Relaxed surfaces of TlF3OH2 (C2/m)

Miller indices refer to the conventional cell with roughly a = 11.2 Å, b = 4.1 Å, c = 6.5 Å, beta = 90.7°. A slab's termination, or an adsorbate's site, needn't be the most stable one. Unless it was free, the lattice is the bulk crystal's, which may come from another functional.

A (001) slab (12 F, 8 H, 4 O and 4 Tl atoms), relaxed in r2SCAN+rVV10:
28
Lattice="4.1133 0 0 -2.0567 5.5594 0 0 0 26.2448" pbc="T T F"
O 2.301 0.983 7.169
F 0.281 3.143 7.297
H 1.503 0.427 7.385
H 3.093 0.443 7.426
F -1.78 5.068 7.687
Tl 2.326 2.97 8.11
F -0.472 1.887 9.564
F 1.661 3.567 10.091
O -0.211 4.997 11.356
Tl -0.068 2.843 11.467
H 0.609 5.489 11.631
H -1.022 5.467 11.707
F -0.158 0.767 12.028
F 1.97 2.508 12.408
F -0.088 3.068 13.822
F 1.895 4.811 14.2
H 1.029 0.111 14.528
H 2.661 0.088 14.594
Tl 1.986 2.734 14.762
O 1.844 0.58 14.876
F -0.399 2.015 16.139
F 1.583 3.694 16.664
Tl 0.265 2.616 18.12
F 0.273 0.518 18.544
H 1.033 5.142 18.807
H -0.557 5.159 18.847
F 2.333 2.44 18.933
O 0.241 4.601 19.062
